Relaxed structures from a DFT study of interstitial O in AlN (P63mc)

They can include metastable forms and reference structures, such as a clean host or a free molecule. Learned potentials proposed many of the starting structures, and made any amorphous part.

A periodic cell (Al150N150O, charge +1, net moment 1 μB), relaxed in HSE06:
301
Lattice="15.5237 0 0 -7.7618 13.4439 0 0 0 14.9044" pbc="T T T"
Al -0.001 1.796 0
Al 3.103 1.794 -0.001
Al 12.42 1.794 -0.001
Al -1.552 4.483 0.001
Al 1.551 4.483 0.001
Al 4.652 4.479 0.002
Al 7.761 4.487 0.01
Al 10.871 4.479 0.002
Al -3.097 7.175 0.011
Al -0.001 7.171 0.004
Al 3.096 7.175 0.011
Al 6.208 7.175 0.009
Al 9.315 7.175 0.009
Al -4.649 9.869 0.015
Al -1.551 9.86 0.003
Al 1.55 9.86 0.003
Al 4.648 9.869 0.015
Al 7.761 9.877 0.023
Al -6.209 12.555 0.004
Al -3.103 12.551 0.001
Al 3.102 12.551 0.001
Al 6.208 12.555 0.004
N -0.001 1.793 1.897
N 3.104 1.792 1.895
N 6.208 1.785 1.884
N 9.314 1.785 1.884
N 12.419 1.792 1.895
N -1.553 4.482 1.898
N 1.552 4.482 1.898
N 4.652 4.478 1.893
N 7.761 4.48 1.91
N 10.871 4.478 1.893
N -3.102 7.171 1.904
N -0.001 7.169 1.9
N 3.101 7.171 1.904
N 6.212 7.168 1.912
N 9.31 7.168 1.912
N -4.653 9.861 1.906
N -1.552 9.857 1.899
N 1.551 9.857 1.899
N 4.652 9.861 1.906
N 7.761 9.866 1.912
N -6.21 12.549 1.9
N -3.105 12.545 1.896
N 0 12.543 1.893
N 3.104 12.545 1.896
N 6.209 12.549 1.9
Al 1.551 0.898 2.484
Al 4.654 0.892 2.477
Al 7.761 0.89 2.473
Al 10.869 0.892 2.477
Al 13.972 0.898 2.484
Al 0 3.585 2.483
Al 3.1 3.582 2.483
Al 6.197 3.572 2.464
Al 9.326 3.572 2.464
Al 12.423 3.582 2.483
Al -1.55 6.272 2.488
Al 1.549 6.272 2.488
Al 4.65 6.27 2.477
Al 7.761 6.273 2.497
Al 10.873 6.27 2.477
Al -3.102 8.963 2.49
Al -0.001 8.961 2.486
Al 3.101 8.963 2.49
Al 6.207 8.97 2.483
Al 9.316 8.97 2.483
Al -1.553 11.649 2.482
Al 1.552 11.649 2.482
Al -4.657 11.654 2.486
Al 4.656 11.654 2.486
Al 7.761 11.659 2.492
N 1.551 0.896 4.381
N 4.65 0.886 4.373
N 7.761 0.887 4.37
N 10.873 0.886 4.373
N 13.972 0.896 4.381
N -0.001 3.584 4.381
N 3.101 3.582 4.381
N 6.187 3.56 4.351
N 9.336 3.56 4.351
N 12.421 3.582 4.381
N -1.552 6.271 4.385
N 1.551 6.271 4.385
N 4.649 6.267 4.376
N 7.761 6.259 4.425
N 10.873 6.267 4.376
N -3.105 8.958 4.387
N -0.001 8.959 4.383
N 3.104 8.958 4.387
N 6.208 8.968 4.38
N 9.314 8.968 4.38
N -1.554 11.645 4.379
N 1.553 11.645 4.379
N -4.66 11.65 4.382
N 4.659 11.65 4.382
N 7.761 11.653 4.388
Al 7.761 4.41 4.883
Al 6.181 7.183 4.937
Al 9.341 7.183 4.937
Al 0 1.792 4.966
Al 3.103 1.788 4.964
Al 6.203 1.77 4.952
Al 9.32 1.77 4.952
Al 12.42 1.788 4.964
Al -1.551 4.478 4.967
Al 1.55 4.478 4.967
Al 4.653 4.474 4.958
Al 10.87 4.474 4.958
Al -3.101 7.167 4.969
Al -0.001 7.168 4.968
Al 3.1 7.167 4.969
Al -4.654 9.862 4.967
Al -1.552 9.855 4.968
Al 1.551 9.855 4.968
Al 4.653 9.862 4.967
Al 7.761 9.863 4.969
Al -6.21 12.55 4.968
Al -3.106 12.541 4.962
Al -0.001 12.538 4.962
Al 3.105 12.541 4.962
Al 6.209 12.55 4.968
N 6.203 1.76 6.85
N 9.32 1.76 6.85
N 7.761 4.371 6.754
N 6.21 7.17 6.849
N 9.313 7.17 6.849
N -0.001 1.793 6.864
N 3.105 1.791 6.863
N 12.417 1.791 6.863
N -1.555 4.479 6.865
N 1.554 4.479 6.865
N 4.664 4.479 6.864
N 10.859 4.479 6.864
N -3.113 7.164 6.872
N -0.001 7.167 6.866
N 3.112 7.164 6.872
N -4.658 9.855 6.864
N -1.554 9.851 6.867
N 1.553 9.851 6.867
N 4.657 9.856 6.864
N 7.761 9.858 6.872
N -6.21 12.549 6.866
N -3.106 12.536 6.859
N -0.001 12.532 6.86
N 3.105 12.536 6.859
N 6.209 12.549 6.866
Al 7.761 6.187 7.087
Al 1.55 0.899 7.449
Al 4.649 0.88 7.442
Al 7.761 0.876 7.439
Al 10.874 0.88 7.442
Al 13.972 0.899 7.449
Al 6.199 3.544 7.416
Al 9.323 3.544 7.416
Al 0 3.584 7.45
Al 3.104 3.582 7.448
Al 12.419 3.582 7.448
Al -1.552 6.27 7.447
Al 1.551 6.27 7.447
Al 6.209 8.97 7.45
Al 9.314 8.969 7.45
Al -1.555 11.643 7.447
Al 1.554 11.643 7.447
Al -4.659 11.652 7.446
Al 4.658 11.652 7.446
Al 4.664 6.27 7.452
Al 10.859 6.27 7.452
Al -3.106 8.961 7.451
Al -0.001 8.958 7.45
Al 3.105 8.961 7.451
Al 7.761 11.658 7.453
O 7.761 5.712 8.875
N 1.55 0.907 9.347
N 4.642 0.88 9.341
N 7.761 0.881 9.344
N 10.881 0.88 9.341
N 13.972 0.907 9.347
N 6.175 3.514 9.328
N 9.347 3.514 9.328
N 0 3.589 9.348
N 3.108 3.592 9.348
N 12.415 3.592 9.348
N -1.549 6.271 9.346
N 1.548 6.271 9.346
N -0.001 8.959 9.349
N -1.555 11.646 9.348
N 1.554 11.646 9.348
N -4.653 11.677 9.345
N 4.652 11.677 9.345
N 4.666 6.285 9.361
N 10.857 6.285 9.361
N -3.106 8.964 9.355
N 3.105 8.964 9.355
N 6.177 9.043 9.353
N 9.346 9.043 9.353
N 7.761 11.673 9.352
N 7.761 6.791 9.685
Al 6.187 1.737 9.932
Al 9.336 1.737 9.932
Al -0.001 1.799 9.935
Al 3.102 1.795 9.932
Al 12.421 1.795 9.932
Al 7.761 4.207 9.937
Al -1.551 4.48 9.935
Al 1.55 4.48 9.935
Al 4.659 4.475 9.938
Al 10.864 4.475 9.938
Al -3.079 7.171 9.939
Al -0.001 7.169 9.935
Al 3.078 7.171 9.939
Al -4.625 9.914 9.943
Al -1.547 9.857 9.937
Al 1.546 9.857 9.937
Al 4.624 9.914 9.943
Al 7.761 9.897 9.948
Al -3.102 12.547 9.936
Al -0.001 12.532 9.933
Al 3.101 12.547 9.936
Al -6.208 12.564 9.936
Al 6.207 12.564 9.936
Al 6.013 7.347 10.061
Al 9.509 7.346 10.061
N -0.001 1.797 11.833
N 3.107 1.797 11.829
N 6.212 1.797 11.829
N 9.311 1.797 11.829
N 12.416 1.797 11.829
N -1.554 4.485 11.832
N 1.553 4.485 11.832
N 4.66 4.491 11.835
N 7.761 4.506 11.78
N 10.863 4.491 11.835
N -3.101 7.173 11.836
N -0.001 7.172 11.832
N 3.1 7.173 11.836
N -4.651 9.873 11.842
N -1.552 9.86 11.834
N 1.55 9.86 11.834
N 4.65 9.873 11.842
N 7.761 9.867 11.848
N -0.001 12.547 11.83
N -6.207 12.555 11.834
N -3.101 12.553 11.834
N 3.1 12.553 11.834
N 6.206 12.555 11.834
N 6.172 7.207 11.908
N 9.35 7.207 11.909
Al 1.552 0.904 12.42
Al 4.655 0.899 12.421
Al 7.761 0.892 12.418
Al 10.868 0.899 12.421
Al 13.971 0.904 12.42
Al -0.001 3.588 12.42
Al 3.101 3.586 12.418
Al 6.202 3.589 12.421
Al 9.321 3.589 12.421
Al 12.421 3.586 12.418
Al -1.547 6.275 12.424
Al 1.546 6.275 12.424
Al 7.761 6.301 12.42
Al -3.101 8.968 12.427
Al -0.001 8.963 12.423
Al 3.1 8.968 12.427
Al -4.654 11.667 12.429
Al -1.552 11.652 12.421
Al 1.551 11.652 12.421
Al 4.653 11.667 12.429
Al 7.761 11.669 12.426
Al 4.631 6.272 12.458
Al 10.891 6.272 12.458
Al 6.201 9.007 12.47
Al 9.321 9.007 12.47
N 1.552 0.901 14.316
N 4.656 0.899 14.315
N 7.761 0.895 14.311
N 10.866 0.899 14.315
N 13.971 0.901 14.316
N -0.001 3.588 14.317
N 3.104 3.587 14.314
N 6.215 3.591 14.313
N 9.308 3.591 14.313
N 12.418 3.587 14.314
N -1.552 6.276 14.319
N 1.551 6.276 14.319
N 4.651 6.275 14.341
N 7.761 6.276 14.315
N 10.872 6.275 14.341
N -3.105 8.964 14.322
N -0.001 8.963 14.319
N 3.104 8.964 14.322
N -4.657 11.657 14.323
N -1.553 11.652 14.317
N 1.552 11.652 14.317
N 4.656 11.657 14.323
N 7.761 11.66 14.322
N 6.209 8.977 14.351
N 9.314 8.977 14.351
Al 6.21 1.79 14.896
Al 9.312 1.79 14.896
Al -0.001 12.546 14.902

A periodic cell (Al150N150O), relaxed in HSE06:
301
Lattice="15.5237 0 0 -7.7618 13.4439 0 0 0 14.9044" pbc="T T T"
Al -0.002 1.784 0.006
Al 3.107 1.782 0.008
Al 6.213 1.79 0.001
Al 9.315 1.792 0
Al 12.418 1.791 0
Al -1.562 4.475 -0.001
Al 4.671 4.473 0.014
Al 7.766 4.48 0.001
Al 10.865 4.48 -0.001
Al 6.22 7.173 0.008
Al 9.314 7.171 0.001
Al -4.661 9.861 -0.001
Al 1.552 9.87 -0.001
Al 4.664 9.865 0.006
Al 7.762 9.86 0.001
Al -6.211 12.547 0.001
Al -3.106 12.548 0.001
Al 0 12.549 -0.001
Al 3.105 12.549 0
Al 6.209 12.548 0.001
N -0.001 1.784 1.899
N 3.104 1.783 1.901
N 6.211 1.791 1.899
N 9.315 1.792 1.898
N 12.418 1.791 1.898
N -1.562 4.472 1.887
N 1.552 4.481 1.902
N 4.667 4.476 1.902
N 7.764 4.481 1.899
N 10.865 4.481 1.897
N -3.12 7.178 1.884
N -0.003 7.172 1.9
N 3.105 7.17 1.902
N 6.218 7.175 1.901
N 9.312 7.172 1.897
N -4.662 9.862 1.897
N -1.567 9.868 1.884
N 1.556 9.871 1.887
N 4.664 9.864 1.899
N 7.762 9.861 1.899
N -6.211 12.547 1.899
N -3.108 12.549 1.897
N -0.001 12.549 1.897
N 3.106 12.549 1.898
N 6.209 12.548 1.899
Al -1.575 6.267 2.444
Al -0.006 8.985 2.444
Al 1.551 0.893 2.488
Al 4.659 0.894 2.486
Al 7.763 0.896 2.485
Al 10.866 0.896 2.485
Al 13.969 0.895 2.487
Al -0.009 3.579 2.464
Al 3.113 3.577 2.467
Al 6.216 3.581 2.489
Al 9.315 3.584 2.485
Al 12.414 3.582 2.485
Al 1.552 6.274 2.477
Al 4.668 6.271 2.467
Al 7.765 6.273 2.486
Al 10.862 6.275 2.482
Al -3.11 8.966 2.479
Al 3.105 8.974 2.464
Al 6.212 8.966 2.488
Al 9.312 8.964 2.484
Al -4.659 11.652 2.484
Al -1.556 11.655 2.482
Al 1.552 11.657 2.485
Al 4.657 11.654 2.487
Al 7.761 11.652 2.486
N -1.592 6.261 4.324
N -0.008 9.003 4.324
N 1.55 0.897 4.385
N 4.66 0.896 4.383
N 7.763 0.896 4.383
N 10.867 0.896 4.383
N 13.969 0.895 4.385
N -0.014 3.576 4.358
N 3.119 3.574 4.359
N 6.214 3.582 4.385
N 9.315 3.584 4.383
N 12.415 3.583 4.382
N 1.547 6.277 4.405
N 4.674 6.267 4.359
N 7.764 6.272 4.383
N 10.858 6.273 4.379
N -3.108 8.964 4.377
N 3.105 8.979 4.358
N 6.208 8.964 4.385
N 9.311 8.964 4.382
N -4.66 11.653 4.382
N -1.556 11.659 4.379
N 1.553 11.656 4.382
N 4.657 11.654 4.385
N 7.76 11.652 4.384
Al -0.068 7.21 4.837
Al 1.553 4.437 4.904
Al 3.144 7.192 4.904
Al -0.005 1.792 4.969
Al 3.108 1.788 4.966
Al 6.212 1.791 4.97
Al 9.315 1.792 4.969
Al 12.417 1.793 4.97
Al -1.556 4.486 4.956
Al 4.661 4.479 4.96
Al 7.764 4.48 4.97
Al 10.865 4.482 4.969
Al -3.115 7.17 4.962
Al 6.215 7.17 4.966
Al 9.312 7.171 4.969
Al -4.659 9.86 4.968
Al -1.557 9.868 4.962
Al 1.546 9.86 4.956
Al 4.655 9.863 4.969
Al 7.76 9.86 4.97
Al -6.211 12.548 4.97
Al -3.107 12.549 4.969
Al -0.001 12.548 4.969
Al 3.103 12.549 4.97
Al 6.208 12.548 4.971
N -0.107 7.232 6.675
N 1.56 4.458 6.795
N 3.129 7.175 6.795
N 0 1.802 6.869
N 3.106 1.794 6.864
N 6.211 1.792 6.868
N 9.315 1.792 6.866
N 12.42 1.796 6.868
N -1.544 4.493 6.86
N 4.656 4.482 6.862
N 7.763 4.48 6.868
N 10.868 4.482 6.867
N -3.119 7.172 6.861
N 6.208 7.169 6.864
N 9.31 7.172 6.865
N 1.547 9.846 6.86
N -4.663 9.862 6.865
N -1.561 9.87 6.861
N 4.649 9.854 6.869
N 7.758 9.86 6.867
N 0 12.546 6.867
N 3.102 12.545 6.868
N 6.207 12.549 6.868
N -6.213 12.551 6.867
N -3.108 12.551 6.865
Al 1.496 6.306 6.991
Al 3.102 3.589 7.446
Al -1.548 6.294 7.44
Al 4.652 6.274 7.446
Al -0.015 8.949 7.44
Al -3.108 8.965 7.448
Al 1.552 0.9 7.451
Al 4.658 0.897 7.451
Al 7.764 0.894 7.452
Al 10.867 0.896 7.452
Al 13.972 0.9 7.451
Al 0.011 3.603 7.45
Al 6.21 3.585 7.453
Al 9.317 3.584 7.452
Al 12.426 3.592 7.451
Al 7.761 6.273 7.451
Al 10.863 6.276 7.452
Al 3.095 8.944 7.45
Al 6.206 8.961 7.451
Al 9.311 8.963 7.451
Al 1.55 11.641 7.451
Al 4.654 11.649 7.451
Al -4.659 11.654 7.451
Al -1.556 11.654 7.452
Al 7.76 11.653 7.453
O 1.032 6.574 8.644
N 4.665 0.889 9.348
N 7.767 0.894 9.35
N 10.869 0.895 9.35
N 13.972 0.897 9.349
N 3.12 3.558 9.349
N 9.319 3.582 9.35
N 4.688 6.274 9.349
N 7.772 6.27 9.348
N 10.86 6.273 9.349
N 9.311 8.964 9.35
N -4.66 11.654 9.35
N -1.555 11.657 9.349
N 4.657 11.651 9.349
N 1.553 0.897 9.352
N 0.018 3.594 9.357
N 6.213 3.583 9.352
N 12.428 3.587 9.351
N -1.577 6.282 9.358
N 3.106 8.942 9.357
N -3.112 8.967 9.35
N -0.02 8.979 9.358
N 6.21 8.962 9.352
N 1.555 11.642 9.351
N 7.76 11.652 9.35
Al -0.003 1.789 9.937
Al 3.119 1.772 9.939
Al 6.214 1.789 9.935
Al 9.317 1.791 9.935
Al 12.42 1.794 9.934
Al -1.546 4.494 9.942
Al 4.661 4.479 9.943
Al 7.767 4.479 9.935
Al 10.871 4.482 9.933
N 1.696 6.191 9.864
Al -3.118 7.173 9.94
Al 6.234 7.168 9.939
Al 9.316 7.171 9.936
Al 1.545 9.847 9.942
Al -4.662 9.862 9.935
Al -1.562 9.869 9.94
Al 4.659 9.863 9.937
Al 7.761 9.861 9.936
Al -6.211 12.547 9.936
Al -3.105 12.545 9.936
Al 0.002 12.544 9.933
Al 3.104 12.546 9.934
Al 6.209 12.548 9.935
Al -0.04 7.193 9.982
Al 1.584 4.36 10.05
Al 3.225 7.204 10.05
N -0.002 1.789 11.836
N 3.112 1.785 11.839
N 6.213 1.79 11.834
N 9.316 1.791 11.833
N 12.419 1.792 11.832
N -1.547 4.482 11.844
N 4.661 4.479 11.846
N 7.766 4.48 11.834
N 10.867 4.481 11.831
N -3.117 7.173 11.84
N 6.22 7.168 11.839
N 9.313 7.172 11.833
N -4.663 9.862 11.832
N -1.561 9.868 11.84
N 1.554 9.854 11.844
N 4.659 9.863 11.836
N 7.761 9.86 11.834
N -6.211 12.548 11.834
N -3.107 12.548 11.833
N 0.001 12.547 11.831
N 3.106 12.548 11.832
N 6.209 12.548 11.832
N 1.565 4.43 11.925
N -0.04 7.193 11.886
N 3.155 7.185 11.925
Al 1.553 0.895 12.422
Al 4.663 0.891 12.423
Al 7.765 0.895 12.419
Al 10.868 0.896 12.419
Al 13.969 0.894 12.42
Al 6.218 3.58 12.421
Al 9.317 3.583 12.419
Al 12.418 3.584 12.417
Al -1.57 6.277 12.439
Al 1.545 6.278 12.389
Al 7.769 6.272 12.423
Al 10.861 6.273 12.419
Al -3.111 8.966 12.418
Al -0.011 8.976 12.439
Al 6.211 8.963 12.422
Al 9.312 8.964 12.42
Al -4.659 11.652 12.42
Al -1.554 11.657 12.419
Al 1.553 11.653 12.417
Al 4.658 11.655 12.42
Al 7.761 11.652 12.42
Al -0.01 3.571 12.454
Al 3.127 3.565 12.463
Al 4.685 6.265 12.463
Al 3.112 8.978 12.454
N 1.553 0.895 14.319
N 4.66 0.895 14.32
N 7.764 0.896 14.317
N 10.867 0.896 14.317
N 13.97 0.894 14.318
N -0.008 3.577 14.342
N 6.217 3.581 14.318
N 9.315 3.583 14.317
N 12.413 3.581 14.314
N -1.563 6.271 14.335
N 1.551 6.275 14.313
N 7.765 6.272 14.32
N 10.86 6.271 14.316
N -3.111 8.966 14.314
N -0.003 8.973 14.335
N 3.108 8.973 14.342
N 6.211 8.963 14.319
N 9.312 8.963 14.318
N -4.659 11.653 14.318
N -1.553 11.658 14.316
N 1.553 11.658 14.314
N 4.658 11.654 14.318
N 7.761 11.652 14.318
N 3.119 3.576 14.35
N 4.672 6.266 14.35
Al 1.554 4.483 14.897
Al -3.116 7.175 14.898
Al 0 7.17 14.895
Al 3.104 7.168 14.897
Al -1.563 9.866 14.898

A periodic cell (Al150N150O, charge -2), relaxed in HSE06:
301
Lattice="15.5237 0 0 -7.7618 13.4439 0 0 0 14.9044" pbc="T T T"
Al 3.077 1.777 0.029
Al 6.2 1.789 0.01
Al 9.322 1.789 0.01
Al 12.446 1.777 0.029
Al -1.548 4.479 0.001
Al 1.547 4.479 0.001
Al 4.649 4.476 0.01
Al 7.761 4.481 0.012
Al 10.873 4.476 0.01
Al -3.104 7.171 0.007
Al 0 7.169 0.004
Al 3.103 7.171 0.007
Al 6.211 7.179 0.01
Al 9.312 7.179 0.01
Al -4.658 9.864 0.001
Al -1.554 9.86 0.004
Al 1.553 9.86 0.004
Al 4.657 9.864 0.001
Al 7.761 9.891 0.029
Al -3.11 12.545 0.001
Al 0 12.547 0.007
Al 3.109 12.545 0.001
N 0 1.924 1.787
N -6.096 12.482 1.787
N 6.095 12.482 1.787
N 3.073 1.775 1.918
N 6.204 1.792 1.905
N 9.319 1.792 1.905
N 12.45 1.775 1.918
N -1.564 4.507 1.897
N 1.563 4.507 1.897
N 4.653 4.478 1.905
N 7.761 4.481 1.908
N 10.869 4.478 1.905
N -3.104 7.171 1.903
N 0 7.174 1.902
N 3.104 7.171 1.903
N 6.211 7.175 1.905
N 9.312 7.175 1.905
N -4.641 9.837 1.897
N 4.64 9.837 1.897
N -1.549 9.857 1.902
N 1.549 9.857 1.902
N 7.761 9.895 1.918
N -3.078 12.545 1.897
N 0 12.547 1.903
N 3.077 12.545 1.897
Al 1.429 0.825 2.549
Al 14.094 0.825 2.549
Al 4.629 0.895 2.491
Al 7.761 0.897 2.486
Al 10.893 0.895 2.491
Al 0 3.608 2.467
Al 3.09 3.562 2.491
Al 6.205 3.583 2.49
Al 9.318 3.583 2.49
Al 12.433 3.562 2.491
Al -1.556 6.277 2.49
Al 1.555 6.277 2.49
Al 4.657 6.274 2.486
Al 7.761 6.279 2.49
Al 10.865 6.274 2.486
Al -3.104 8.959 2.49
Al 0 8.963 2.489
Al 3.103 8.959 2.49
Al 6.222 8.987 2.491
Al 9.301 8.987 2.491
Al -4.638 11.64 2.467
Al 4.637 11.64 2.467
Al -1.549 11.653 2.49
Al 1.548 11.653 2.49
Al 7.761 11.794 2.549
O 0 0 3.248
N 4.692 0.903 4.393
N 7.761 0.895 4.385
N 10.83 0.903 4.393
N 0 3.581 4.375
N 3.128 3.613 4.393
N 6.214 3.588 4.391
N 9.309 3.588 4.391
N 12.395 3.613 4.393
N -1.552 6.275 4.39
N 1.552 6.275 4.39
N 4.655 6.275 4.385
N 7.761 6.268 4.391
N 10.868 6.275 4.385
N 6.197 8.929 4.393
N 9.326 8.929 4.393
N -3.104 8.963 4.39
N 0 8.963 4.387
N 3.103 8.963 4.39
N -4.661 11.653 4.375
N -1.552 11.651 4.39
N 1.551 11.651 4.39
N 4.66 11.653 4.375
N 1.687 0.974 4.529
N 13.836 0.974 4.529
N 7.761 11.496 4.529
Al 0 1.742 4.937
Al -6.254 12.573 4.938
Al 6.253 12.573 4.938
Al 3.179 1.836 5.02
Al 6.223 1.793 4.973
Al 9.3 1.793 4.973
Al 12.344 1.836 5.02
Al -1.552 4.467 4.964
Al 1.551 4.467 4.964
Al 4.664 4.493 4.973
Al 7.761 4.481 4.976
Al 10.859 4.493 4.973
Al -3.106 7.17 4.97
Al 0 7.168 4.969
Al 3.105 7.17 4.97
Al 6.203 7.158 4.973
Al 9.32 7.158 4.973
Al 7.761 9.773 5.02
Al -4.67 9.867 4.964
Al -1.555 9.86 4.969
Al 1.554 9.86 4.969
Al 4.669 9.867 4.964
Al 0 12.548 4.97
Al -3.118 12.554 4.964
Al 3.117 12.554 4.964
N 0 1.8 6.872
N 3.15 1.819 6.918
N 6.22 1.797 6.875
N 9.302 1.797 6.875
N 12.373 1.819 6.918
N -1.557 4.484 6.869
N 1.556 4.484 6.869
N 4.666 4.489 6.875
N 7.761 4.481 6.877
N 10.857 4.489 6.875
N -3.107 7.169 6.871
N 0 7.172 6.869
N 3.106 7.169 6.871
N 6.207 7.158 6.875
N 9.316 7.158 6.875
N 7.761 9.806 6.918
N -4.657 9.854 6.869
N -1.551 9.858 6.869
N 1.55 9.858 6.869
N 4.657 9.854 6.869
N -6.204 12.544 6.872
N 0 12.549 6.871
N 6.203 12.544 6.872
N -3.101 12.55 6.869
N 3.1 12.55 6.869
Al 1.563 0.903 7.409
Al 13.96 0.903 7.409
Al 0 3.579 7.441
Al -1.552 6.273 7.45
Al 1.552 6.273 7.45
Al -3.106 8.964 7.45
Al 3.105 8.964 7.45
Al 7.761 11.639 7.409
Al -4.663 11.655 7.441
Al -1.554 11.652 7.45
Al 1.553 11.652 7.45
Al 4.662 11.655 7.441
Al 4.673 0.896 7.467
Al 7.761 0.897 7.461
Al 10.85 0.896 7.467
Al 3.112 3.599 7.467
Al 6.21 3.586 7.461
Al 9.313 3.586 7.461
Al 12.411 3.599 7.467
Al 4.657 6.274 7.461
Al 7.761 6.273 7.461
Al 10.866 6.274 7.461
Al 6.201 8.949 7.467
Al 9.322 8.949 7.467
Al 0 8.963 7.453
N 1.558 0.9 9.328
N 13.965 0.9 9.328
N 0 3.595 9.344
N -1.553 6.279 9.349
N 1.552 6.279 9.349
N -3.101 8.961 9.349
N 3.1 8.961 9.349
N -4.649 11.647 9.344
N -1.549 11.649 9.349
N 1.548 11.649 9.349
N 4.648 11.647 9.344
N 7.761 11.644 9.328
N 4.669 0.894 9.36
N 7.761 0.896 9.36
N 10.853 0.894 9.36
N 3.109 3.597 9.36
N 6.21 3.586 9.361
N 9.313 3.586 9.361
N 12.414 3.597 9.36
N 4.657 6.274 9.36
N 7.761 6.273 9.361
N 10.866 6.274 9.36
N 0 8.963 9.351
N 6.201 8.953 9.36
N 9.322 8.953 9.36
Al 0 1.79 9.903
Al 3.105 1.793 9.919
Al 6.211 1.792 9.949
Al 9.312 1.792 9.949
Al 12.418 1.793 9.919
Al -1.553 4.484 9.933
Al 1.552 4.484 9.933
Al 4.657 4.483 9.949
Al 7.761 4.481 9.948
Al 10.866 4.483 9.949
Al -3.104 7.171 9.94
Al 0 7.171 9.936
Al 3.103 7.171 9.94
Al 6.208 7.169 9.949
Al 9.315 7.169 9.949
Al -4.655 9.858 9.933
Al -1.553 9.859 9.936
Al 1.552 9.859 9.936
Al 4.654 9.858 9.933
Al 7.761 9.859 9.919
Al -6.212 12.549 9.903
Al -3.103 12.546 9.933
Al 0 12.547 9.94
Al 3.102 12.546 9.933
Al 6.212 12.549 9.903
N 0 1.797 11.801
N 3.109 1.795 11.816
N 6.211 1.794 11.845
N 9.312 1.794 11.845
N 12.414 1.795 11.816
N -1.559 4.487 11.824
N 1.558 4.487 11.824
N 4.659 4.482 11.845
N 7.761 4.481 11.845
N 10.864 4.482 11.845
N -3.105 7.17 11.837
N 0 7.171 11.834
N 3.105 7.17 11.837
N 6.209 7.168 11.845
N 9.314 7.168 11.845
N -4.656 9.851 11.824
N -1.552 9.859 11.834
N 1.551 9.859 11.834
N 4.655 9.851 11.824
N 7.761 9.854 11.816
N -6.206 12.545 11.801
N 0 12.548 11.837
N 6.205 12.545 11.801
N -3.097 12.55 11.824
N 3.096 12.55 11.824
Al 1.551 0.896 12.393
Al 4.649 0.897 12.424
Al 7.761 0.896 12.432
Al 10.873 0.897 12.424
Al 13.972 0.896 12.393
Al 0 3.59 12.395
Al 3.101 3.579 12.424
Al 6.209 3.585 12.433
Al 9.314 3.585 12.433
Al 12.422 3.579 12.424
Al -1.553 6.273 12.424
Al 1.552 6.273 12.424
Al 4.656 6.274 12.432
Al 7.761 6.275 12.433
Al 10.867 6.274 12.432
Al -3.107 8.963 12.424
Al 0 8.963 12.424
Al 3.106 8.963 12.424
Al 6.213 8.969 12.424
Al 9.31 8.969 12.424
Al -4.654 11.649 12.395
Al 4.653 11.649 12.395
Al -1.554 11.652 12.424
Al 1.553 11.652 12.424
Al 7.761 11.653 12.393
N 1.551 0.896 14.272
N 4.65 0.897 14.321
N 7.761 0.897 14.327
N 10.873 0.897 14.321
N 13.972 0.896 14.272
N 0 3.615 14.27
N 3.101 3.579 14.321
N 6.209 3.585 14.328
N 9.314 3.585 14.327
N 12.422 3.579 14.321
N -1.554 6.278 14.318
N 1.553 6.278 14.318
N 4.657 6.274 14.327
N 7.761 6.274 14.327
N 10.866 6.274 14.327
N -3.102 8.96 14.318
N 0 8.963 14.32
N 3.101 8.96 14.318
N 6.213 8.969 14.321
N 9.31 8.969 14.321
N -4.632 11.637 14.271
N 4.631 11.637 14.27
N -1.549 11.651 14.318
N 1.548 11.651 14.318
N 7.761 11.653 14.272
Al 0 1.812 14.866
Al -6.193 12.538 14.866
Al 6.193 12.538 14.866
